Relaxed point defects in In3AsSe6 (P-1)

Each is one defect in a periodic cell, named by the atoms that it adds and removes. Nearby atoms may have rearranged, and its site needn't be the most stable one. Unless it was free, the lattice is the bulk crystal's, which may come from another functional.

One As vacancy (As5In18Se36, net moment 1 μB), relaxed in r2SCAN+rVV10:
59
Lattice="12.1257 -0.289 0.0407 30.1766 10.433 0.2298 -16.8526 -4.0304 11.9951" pbc="T T T"
In 7.78 1.382 1.343
In 11.851 1.269 1.406
In 15.818 1.451 1.404
Se 39.301 9.282 1.399
Se 31.21 9.5 1.394
Se 35.686 9.209 1.533
Se 17.927 2.94 1.668
Se 9.807 3.018 1.658
Se 13.749 3.058 1.706
Se 21.559 6.348 1.966
Se 29.527 6.191 2.171
Se 25.661 6.313 2.18
As 25.421 8.756 2.841
As 33.796 8.466 3.06
As 29.702 8.589 3.128
In 19.532 6.042 3.608
In 23.518 5.898 3.669
Se 3.602 0.769 3.858
Se 11.657 0.534 4.034
Se 7.603 0.683 3.997
In 27.619 5.994 3.991
In 5.686 2.519 4.244
In 13.709 2.267 4.344
In 9.68 2.381 4.297
Se 31.359 8.061 4.8
Se 23.022 8.12 4.898
Se 15.744 3.993 5.073
Se 19.814 3.96 5.055
Se 11.708 4.097 5.051
Se 27.281 8.254 5.343
Se -1.569 -2.092 7.034
Se 5.636 2.145 7.147
Se 13.708 1.92 7.224
Se 9.655 2.06 7.172
Se 2.393 -2.11 7.423
Se -5.699 -1.95 7.427
In 15.766 3.683 7.961
In 19.777 3.651 7.962
In 11.722 3.75 8.003
Se 17.816 5.455 8.137
Se 21.9 5.344 8.176
Se 13.796 5.521 8.206
In -2.113 0.129 8.408
In 5.857 0.04 8.573
In 1.674 0.031 8.652
As -4.228 -2.42 9.249
As -8.316 -2.316 9.22
Se -4.177 -0.037 10.113
Se 3.84 -0.252 10.237
Se -0.325 -0.186 10.193
Se 15.665 3.058 10.594
Se 11.581 3.232 10.64
Se 7.567 3.324 10.583
In 17.693 4.765 10.707
In 13.646 4.842 10.838
In 21.703 4.752 10.814
Se -5.78 -3.389 10.897
Se -9.898 -3.283 10.863
Se -13.792 -3.504 11.19

Zn in place of one In atom (As6In17Se36Zn, charge -1), relaxed in r2SCAN+rVV10:
60
Lattice="12.1257 -0.289 0.0407 5.9252 11.011 0.1483 -4.7269 -4.3194 12.0358" pbc="T T T"
Se 15.059 9.785 1.297
Se 11.049 9.902 1.31
Se 6.994 10.024 1.283
In 7.768 1.12 1.509
In 11.798 1.074 1.505
In 3.703 1.237 1.511
Se 9.771 2.827 1.746
Se 1.708 3.035 1.725
Se 5.749 2.899 1.763
Se 5.364 6.644 1.783
Se 9.534 6.449 1.908
Se 13.348 6.388 1.913
As 9.579 8.737 2.993
As 13.449 8.673 3.026
As 5.432 8.956 2.978
In 7.409 6.105 3.39
In 3.302 6.191 3.381
Zn 11.453 6.006 3.497
Se 7.64 0.443 4.173
Se 11.648 0.359 4.16
Se 3.54 0.544 4.155
In 5.645 2.217 4.384
In 9.706 2.227 4.384
In 1.584 2.416 4.365
Se 11.121 8.118 4.695
Se 15.033 8.091 4.743
Se 6.909 8.262 4.733
Se 11.725 4.062 4.932
Se 3.666 4.194 4.95
Se 7.665 4.088 4.963
Se 1.582 2.43 7.242
Se 9.656 2.236 7.266
Se 5.615 2.324 7.264
Se 6.381 -1.857 7.498
Se 2.333 -1.756 7.483
Se -1.694 -1.655 7.475
In 11.708 4.098 7.745
In 7.665 4.158 7.82
In 3.62 4.262 7.81
Se 13.799 5.815 8.095
Se 9.729 5.906 8.087
Se 5.703 5.989 8.076
In 9.998 0.238 8.836
In 5.947 0.319 8.824
In 1.914 0.428 8.807
As 3.822 -2.459 9.236
As -0.201 -2.356 9.224
As 7.875 -2.544 9.252
Se 7.96 -0.216 10.446
Se 3.914 -0.132 10.437
Se -0.12 -0.035 10.422
Se 11.615 3.383 10.39
Se 7.569 3.468 10.44
Se 3.526 3.569 10.432
In 9.603 5.128 10.747
In 5.558 5.225 10.735
In 1.505 5.33 10.709
Se 6.318 -3.601 10.913
Se 2.271 -3.511 10.908
Se -1.747 -3.425 10.906

Zn in place of one In atom (As6In17Se36Zn, charge +1), loosely relaxed in r2SCAN+rVV10:
60
Lattice="12.1257 -0.289 0.0407 5.9252 11.011 0.1483 -4.7269 -4.3194 12.0358" pbc="T T T"
Se 15.068 9.822 1.337
Se 7.038 10.12 1.337
In 11.767 1.175 1.44
In 3.73 1.482 1.365
Se 10.974 10.103 1.38
In 7.737 1.226 1.463
Se 9.748 2.925 1.71
Se 1.667 3.121 1.737
Se 5.766 3.077 1.736
Se 13.581 6.382 1.774
Se 5.537 6.701 1.794
Se 9.736 6.638 2.405
As 13.582 8.648 2.912
As 5.424 9.047 2.966
As 9.289 9.401 3.078
In 3.494 6.139 3.346
Zn 11.961 5.694 3.367
In 7.406 6.23 3.587
Se 11.572 0.399 4.082
Se 7.583 0.526 4.109
Se 3.538 0.589 4.132
In 9.651 2.278 4.334
In 5.725 2.405 4.348
In 1.497 2.425 4.36
Se 10.589 7.673 4.419
Se 15.082 8.047 4.683
Se 6.924 8.474 4.763
Se 11.746 4.03 4.99
Se 3.66 4.137 4.954
Se 7.709 4.171 5.053
Se 5.638 2.284 7.248
Se 9.677 2.235 7.258
Se 1.598 2.374 7.258
Se 6.257 -2.013 7.399
Se -1.754 -1.725 7.43
Se 2.335 -1.857 7.488
In 11.728 3.988 7.921
In 3.654 4.137 7.924
In 7.667 4.1 7.936
Se 5.691 5.918 8.121
Se 1.691 5.991 8.066
Se 9.757 5.838 8.162
In 5.904 0.2 8.712
In 9.969 0.189 8.771
In 1.905 0.345 8.791
As 7.856 -2.632 9.126
As 3.82 -2.523 9.244
As -0.253 -2.385 9.194
Se 7.919 -0.315 10.334
Se 3.918 -0.164 10.4
Se -0.162 -0.067 10.368
Se 11.632 3.317 10.537
Se 7.541 3.437 10.559
Se 3.536 3.53 10.57
In 1.529 5.294 10.734
In 9.597 5.073 10.782
In 5.546 5.245 10.795
Se 6.337 -3.664 10.902
Se 2.237 -3.564 10.938
Se -1.835 -3.393 10.862

Zn in place of one In atom (As6In17Se36Zn, charge +3), relaxed in r2SCAN+rVV10:
60
Lattice="12.1257 -0.289 0.0407 5.9252 11.011 0.1483 -4.7269 -4.3194 12.0358" pbc="T T T"
Se 2.048 0.682 0.993
Se 11.287 9.482 1.281
Se 15.068 9.845 1.288
Zn 11.486 1.612 1.398
In 7.823 1.285 1.457
Se 1.635 2.979 1.501
Se 5.437 6.526 1.628
Se 5.665 2.892 1.823
Se 9.632 3.088 1.778
Se 9.396 6.421 1.824
Se 13.463 6.425 1.874
In 4.452 0.679 2.053
As 9.373 8.655 2.924
As 13.719 8.835 3.003
As 5.453 9.024 2.961
In 3.462 6.109 3.228
In 7.284 6.011 3.369
In 11.425 5.986 3.497
Se 11.729 0.376 3.617
Se 7.616 0.456 4.09
In 9.709 2.139 4.344
In 1.711 2.313 4.283
Se 3.686 0.508 4.528
Se 15.691 8.238 4.473
In 5.694 2.411 4.562
Se 7.014 8.294 4.645
Se 10.738 8.119 4.791
Se 11.78 3.858 4.909
Se 3.61 4.237 4.948
Se 7.733 4.125 5.038
Se 9.608 2.173 7.207
Se 1.533 2.363 7.196
Se 5.557 2.386 7.362
Se 6.248 -1.935 7.538
Se -1.755 -1.719 7.534
Se 2.004 -1.87 7.684
In 11.618 3.974 7.8
In 7.621 4.142 7.88
In 3.484 4.211 7.884
Se 13.666 5.779 7.912
Se 9.677 5.855 8.107
Se 5.575 5.933 8.252
In 9.939 0.219 8.835
In 5.844 0.283 8.802
In 1.849 0.506 8.906
As -0.117 -2.284 9.169
As 3.702 -2.507 9.346
As 7.76 -2.53 9.3
Se 7.862 -0.236 10.419
Se -0.207 -0.022 10.45
Se 3.838 -0.154 10.467
Se 7.59 3.294 10.454
Se 11.596 3.368 10.451
In 1.436 5.438 10.455
Se 3.301 3.538 10.598
In 9.546 5.047 10.731
Se -1.993 -3.754 10.781
In 5.532 4.946 10.785
Se 2.211 -3.598 10.99
Se 6.32 -3.671 11.134

Zn in place of one In atom (As6In17Se36Zn, atomic moments summing to 0.6 μB), loosely relaxed in r2SCAN+rVV10:
60
Lattice="12.1257 -0.289 0.0407 5.9252 11.011 0.1483 -4.7269 -4.3194 12.0358" pbc="T T T"
Se 7.095 9.971 1.172
Se 11.091 9.923 1.342
Se 15.059 9.86 1.297
Zn 12.29 0.943 1.446
In 7.681 1.209 1.392
In 3.758 1.321 1.455
Se 9.611 3.01 1.491
Se 1.753 3.068 1.648
Se 5.728 3.015 1.727
Se 13.445 6.479 1.82
Se 5.393 6.621 1.763
Se 9.427 6.589 1.863
As 5.405 9.015 2.897
As 13.558 8.817 2.969
As 9.535 8.92 3.041
In 3.355 6.208 3.357
In 11.441 6.068 3.482
In 7.365 6.184 3.455
Se 11.675 0.419 3.837
Se 7.657 0.501 4.068
Se 3.582 0.584 4.107
In 9.743 2.242 4.065
In 1.615 2.443 4.246
In 5.667 2.311 4.339
Se 15.189 8.176 4.649
Se 6.866 8.392 4.706
Se 11 8.234 4.822
Se 7.74 4.109 4.922
Se 11.723 3.989 4.952
Se 3.642 4.233 4.969
Se 9.703 2.167 7.182
Se 5.645 2.286 7.2
Se 1.594 2.394 7.187
Se 2.412 -1.872 7.411
Se -2.019 -1.814 7.617
Se 6.394 -1.99 7.757
In 7.721 4.07 7.816
In 3.65 4.202 7.861
In 11.718 3.907 7.957
Se 5.729 5.911 8.063
Se 9.807 5.796 8.156
Se 1.634 5.975 8.409
In 1.832 0.307 8.663
In 9.906 0.212 8.807
In 5.865 0.312 8.81
As -0.313 -2.408 9.197
As 3.803 -2.492 9.259
As 7.735 -2.417 9.727
Se -0.172 -0.081 10.336
Se 3.793 -0.158 10.366
Se 3.728 3.339 10.438
Se 7.893 -0.001 10.505
Se 7.608 3.41 10.459
Se 11.564 3.221 10.575
In 5.629 5.196 10.749
In 1.636 4.874 10.832
In 9.584 5.096 10.786
Se 2.163 -3.577 10.873
Se -1.714 -3.507 10.916
Se 6.111 -3.082 11.495

Zn in place of one In atom (As6In17Se36Zn, charge +2, atomic moments summing to 0.7 μB), loosely relaxed in r2SCAN+rVV10:
60
Lattice="12.1257 -0.289 0.0407 5.9252 11.011 0.1483 -4.7269 -4.3194 12.0358" pbc="T T T"
Se 7.115 9.992 1.105
Se 9.573 2.928 1.3
Se 15.031 9.897 1.261
In 7.528 1.148 1.382
Se 11.123 9.959 1.35
In 3.769 1.382 1.489
Zn 12.4 0.913 1.573
Se 1.77 3.105 1.686
Se 5.739 3.077 1.726
Se 5.403 6.644 1.748
Se 13.453 6.498 1.848
Se 9.442 6.631 1.854
As 5.413 9.021 2.839
As 13.577 8.832 2.97
As 9.553 8.965 3.073
In 3.368 6.221 3.359
In 7.389 6.196 3.438
In 11.429 6.087 3.489
Se 11.72 0.401 3.902
In 9.776 2.189 4.034
Se 7.663 0.506 4.051
Se 3.617 0.609 4.107
In 1.651 2.481 4.292
In 5.695 2.356 4.35
Se 15.343 8.279 4.57
Se 6.887 8.444 4.659
Se 11.008 8.265 4.84
Se 11.702 3.983 4.925
Se 7.799 4.103 4.869
Se 3.676 4.274 4.988
Se 9.699 2.141 7.149
Se 5.658 2.291 7.178
Se 1.596 2.408 7.168
Se 2.429 -1.934 7.365
Se 6.379 -2.024 7.719
In 7.721 4.036 7.817
Se -2.386 -1.905 7.882
In 11.7 3.899 7.928
In 3.654 4.205 7.855
Se 5.737 5.892 8.089
Se 9.791 5.776 8.174
Se 1.62 5.949 8.435
In 1.832 0.276 8.566
In 5.872 0.305 8.769
In 9.912 0.306 8.887
As -0.356 -2.448 9.232
As 3.782 -2.506 9.251
As 7.817 -2.391 9.617
Se -0.142 -0.108 10.297
Se 3.775 -0.149 10.289
Se 3.745 3.287 10.422
Se 7.87 -0.028 10.51
Se 7.61 3.358 10.469
Se 11.541 3.164 10.554
Se 2.103 -3.562 10.811
In 1.633 4.764 10.811
In 9.569 5.044 10.772
In 5.64 5.138 10.756
Se -1.692 -3.532 10.952
Se 6.007 -2.907 11.906

One interstitial H atom (As6HIn18Se36, charge +1), loosely relaxed in r2SCAN+rVV10:
61
Lattice="12.1257 -0.289 0.0407 5.9252 11.011 0.1483 -4.7269 -4.3194 12.0358" pbc="T T T"
In 11.876 1.238 1.102
Se 15.05 9.798 1.305
Se 11.055 9.937 1.296
Se 6.883 10.153 1.316
In 7.768 1.127 1.512
In 3.759 1.292 1.476
Se 9.415 6.51 1.747
Se 5.349 6.663 1.739
Se 5.806 2.943 1.772
Se 13.424 6.437 1.794
Se 9.872 2.725 1.875
Se 1.712 3.028 1.863
As 9.475 8.833 2.935
As 13.502 8.741 2.987
As 5.375 8.934 2.975
In 7.367 6.069 3.348
In 11.396 5.955 3.412
In 3.316 6.17 3.361
Se 3.601 0.514 4.127
Se 7.618 0.403 4.183
Se -0.459 0.527 4.351
In 5.677 2.261 4.395
In 9.672 2.117 4.516
In 1.686 2.342 4.499
Se 15.005 8.057 4.738
Se 10.928 8.154 4.707
Se 6.935 8.255 4.671
Se 11.752 3.947 4.994
Se 7.714 4.095 4.957
Se 3.7 4.198 4.957
H -0.587 -0.111 5.716
Se 9.653 2.248 7.329
Se 5.623 2.348 7.264
Se 1.604 2.453 7.304
Se 6.399 -1.81 7.407
Se 2.273 -1.736 7.487
Se -1.635 -1.598 7.468
In 11.698 4.106 7.84
In 7.644 4.186 7.842
In 3.652 4.263 7.857
Se 13.806 5.798 8.082
Se 9.722 5.913 8.073
Se 5.695 6.025 8.09
In 5.973 0.324 8.807
In 10.031 0.249 8.913
In 1.944 0.438 8.862
As 7.885 -2.547 9.13
As 3.826 -2.446 9.185
As -0.144 -2.327 9.241
Se 7.966 -0.267 10.437
Se 3.965 -0.151 10.44
Se -0.081 -0.03 10.477
Se 11.601 3.393 10.456
Se 7.542 3.473 10.454
Se 3.524 3.598 10.497
Se 6.273 -3.591 10.741
In 9.564 5.127 10.732
In 1.511 5.331 10.704
In 5.555 5.273 10.741
Se 2.312 -3.484 10.902
Se -1.766 -3.357 10.91

One interstitial H atom (As6HIn18Se36, charge -1), loosely relaxed in r2SCAN+rVV10:
61
Lattice="12.1257 -0.289 0.0407 5.9252 11.011 0.1483 -4.7269 -4.3194 12.0358" pbc="T T T"
Se 11.31 10.218 1.147
Se 15.143 9.871 1.284
Se 6.983 9.918 1.438
In 7.672 1.094 1.458
In 3.763 1.27 1.495
In 11.76 0.926 1.559
Se 13.259 6.443 1.747
Se 5.154 6.655 1.697
Se 9.797 2.746 1.814
Se 1.681 2.94 1.798
Se 5.779 3 1.817
Se 9.18 6.621 1.997
As 13.33 8.776 2.996
As 5.163 8.86 3.061
In 3.14 6.112 3.309
As 9.46 8.89 3.283
In 11.279 5.924 3.397
In 7.074 6.016 3.434
Se 7.594 0.373 4.167
Se 3.628 0.523 4.189
Se -0.457 0.555 4.233
In 9.707 2.076 4.421
In 1.625 2.315 4.42
In 5.693 2.265 4.427
H 8.482 8.503 4.427
Se 14.894 8.025 4.691
Se 11.275 8.172 4.746
Se 11.744 3.973 4.987
Se 7.738 4.054 4.984
Se 3.656 4.201 4.951
Se 6.207 7.872 5.008
Se 9.725 2.257 7.29
Se 5.665 2.369 7.295
Se 1.649 2.468 7.267
Se 2.38 -1.73 7.376
Se 6.562 -1.743 7.469
Se -1.675 -1.595 7.473
In 11.796 4.134 7.842
In 7.743 4.191 7.832
In 3.7 4.309 7.861
Se 9.819 5.942 8.033
Se 5.784 6.041 8.093
Se 1.754 6.139 8.063
In 1.968 0.407 8.756
In 10.049 0.279 8.882
In 6.049 0.366 8.86
As 3.922 -2.406 9.123
As -0.187 -2.312 9.218
As 7.982 -2.497 9.257
Se 3.976 -0.115 10.394
Se -0.036 0.01 10.421
Se 11.715 3.427 10.434
Se 7.7 3.519 10.438
Se 8.042 -0.201 10.514
Se 3.652 3.658 10.49
In 9.719 5.222 10.736
In 5.708 5.341 10.749
Se 2.405 -3.398 10.783
In 1.623 5.387 10.787
Se 6.4 -3.581 10.905
Se -1.769 -3.344 10.88

One interstitial H atom (As6HIn18Se36, atomic moments summing to 0.6 μB), loosely relaxed in r2SCAN+rVV10:
61
Lattice="12.1257 -0.289 0.0407 5.9252 11.011 0.1483 -4.7269 -4.3194 12.0358" pbc="T T T"
Se 11.226 10.104 1.237
Se 15.108 9.793 1.34
Se 6.988 9.948 1.391
In 11.82 1.029 1.535
In 7.727 1.132 1.5
In 3.783 1.314 1.487
Se 5.204 6.668 1.72
Se 9.803 2.791 1.81
Se 1.722 3.007 1.797
Se 5.803 3.002 1.813
Se 13.308 6.454 1.777
Se 9.27 6.642 1.903
As 13.442 8.764 3.01
As 5.222 8.953 2.971
As 9.532 8.907 3.152
In 7.171 5.99 3.339
In 3.184 6.112 3.327
In 11.312 5.96 3.424
H 8.08 8.606 4.143
Se 7.62 0.396 4.17
Se 3.621 0.537 4.154
Se -0.446 0.585 4.171
In 9.711 2.113 4.418
In 1.636 2.334 4.42
In 5.693 2.263 4.432
Se 15.008 8.029 4.718
Se 11.104 8.16 4.799
Se 6.56 8.057 4.869
Se 11.748 3.974 4.984
Se 7.722 4.084 4.974
Se 3.672 4.194 4.958
Se 9.709 2.252 7.285
Se 5.666 2.355 7.29
Se 1.638 2.454 7.272
Se 6.495 -1.808 7.512
Se 2.387 -1.731 7.465
Se -1.695 -1.637 7.51
In 11.772 4.105 7.846
In 7.725 4.186 7.843
In 3.691 4.292 7.858
Se 9.803 5.923 8.071
Se 5.767 6.026 8.087
Se 1.729 6.113 8.078
In 1.961 0.43 8.82
In 6.017 0.345 8.858
In 10.029 0.267 8.878
As 3.904 -2.423 9.204
As -0.181 -2.321 9.244
As 7.957 -2.528 9.271
Se 3.97 -0.127 10.442
Se -0.072 -0.004 10.439
Se 7.647 3.49 10.448
Se 8.015 -0.216 10.498
Se 11.677 3.407 10.454
Se 3.626 3.623 10.477
In 9.671 5.173 10.74
In 5.673 5.304 10.755
In 1.594 5.35 10.764
Se 6.379 -3.616 10.949
Se 2.363 -3.476 10.885
Se -1.74 -3.379 10.915
